Relaxed surfaces of NiCo4Rh (P-6)

Miller indices refer to the conventional cell with roughly a = 4.4 Å, c = 4.1 Å. A slab's termination, or an adsorbate's site, needn't be the most stable one. Unless it was free, the lattice is the bulk crystal's, which may come from another functional.

A (0001) slab (12 Co, 3 Ni and 3 Rh atoms, net moment 27.1 μB), relaxed in r2SCAN with the first 6 atoms held:
18
Lattice="4.384 0 0 -2.192 3.7966 0 0 0 24.5045" pbc="T T F"
Ni 0 0 11.236
Rh 2.192 1.266 11.236
Co 0 2.531 11.236
Co -0.686 1.26 13.269
Co 1.444 2.573 13.269
Co -0.758 3.761 13.269
Ni 0 0 7.192
Rh 2.192 1.266 7.179
Co 0 2.531 7.278
Co -0.694 1.262 9.184
Co 1.446 2.565 9.184
Co -0.752 3.767 9.184
Ni 0 0 15.307
Rh 2.192 1.266 15.308
Co 0 2.531 15.325
Co -0.699 1.255 17.302
Co 1.455 2.564 17.302
Co -0.756 3.775 17.302

A (11-20) slab (20 Co, 5 Ni and 5 Rh atoms, net moment 46 μB), relaxed in r2SCAN with the first 12 atoms held:
30
Lattice="4.0658 0 0 0 7.5932 0 0 0 23.866" pbc="T T F"
Co 0 1.266 10.12
Ni 0 3.797 10.12
Rh 0 6.328 10.12
Co 2.033 1.224 11.564
Co 2.033 3.833 11.554
Co 2.033 6.333 11.626
Ni 0 0 12.312
Rh 0 2.531 12.312
Co 0 5.062 12.312
Co 2.033 0.036 13.746
Co 2.033 2.537 13.818
Co 2.033 5.02 13.756
Co 2.033 1.202 7.347
Co 2.033 3.827 7.324
Co 2.033 6.347 7.407
Rh 0 2.529 7.886
Co 0 5.09 7.926
Ni 0 7.568 7.875
Co 2.033 0.046 9.405
Co 2.033 2.536 9.442
Co 2.033 5.005 9.38
Co 0 1.284 14.547
Ni 0 3.776 14.541
Rh 0 6.338 14.502
Co 2.033 1.207 15.942
Co 2.033 3.836 15.926
Co 2.033 6.316 15.992
Co 0 5.067 16.616
Rh 0 2.517 16.735
Ni 0 7.58 16.692

A (11-21) slab (24 Co, 6 Ni and 6 Rh atoms, net moment 55.6 μB), relaxed in r2SCAN with the first 12 atoms held:
36
Lattice="5.9791 0 0 1.1576 5.866 0 0 0 24.3483" pbc="T T F"
Rh 2.765 0.634 11.029
Co 1.158 2.59 11.029
Ni 5.529 4.545 11.029
Co 5.252 0.986 11.335
Co 3.599 3.005 11.326
Co 1.984 4.915 11.39
Ni 1.158 0.951 12.958
Rh 5.529 2.907 12.958
Co 3.922 4.862 12.958
Co 3.591 1.321 13.319
Co 2.037 3.258 13.264
Co 6.363 5.277 13.256
Rh 4.365 1.971 7.148
Ni 0.059 0.018 7.204
Co 2.726 3.913 7.223
Co 0.874 2.252 7.53
Co 5.191 4.408 7.475
Co 2.439 0.377 7.592
Co 4.377 0.351 9.095
Ni 2.763 2.273 9.086
Rh 1.132 4.224 9.092
Co 0.829 0.715 9.41
Co 5.178 2.634 9.423
Co 3.645 4.568 9.39
Co 5.491 1.267 14.93
Ni 3.921 3.218 14.945
Rh 2.309 5.189 14.889
Co 2.032 1.691 15.172
Co 6.377 3.59 15.219
Co 4.829 5.55 15.207
Co 2.185 3.516 16.803
Ni 6.676 5.483 16.841
Rh 3.871 1.599 16.914
Co 0.521 1.809 17.015
Co 4.946 3.86 17.055
Co 3.284 5.718 17.08

A (10-10) slab (12 Co, 3 Ni and 3 Rh atoms, net moment 27.8 μB), relaxed in r2SCAN with the first 6 atoms held:
18
Lattice="4.0658 0 0 0 4.384 0 0 0 24.5422" pbc="T T F"
Co 0 0 11.008
Co 2.033 2.94 10.967
Co 2.033 0.686 12.28
Rh 0 2.192 12.274
Ni 0 0 13.54
Co 2.033 2.95 13.576
Co 2.033 0.788 7.319
Co 0 2.19 7.306
Rh 0 4.377 8.429
Co 2.033 2.868 8.46
Ni 0 2.195 9.743
Co 2.033 0.755 9.784
Co 2.033 0.768 14.758
Co 0 2.199 14.795
Co 2.033 2.9 16.087
Rh 0 4.366 16.105
Co 2.033 0.837 17.229
Ni 0 2.17 17.26
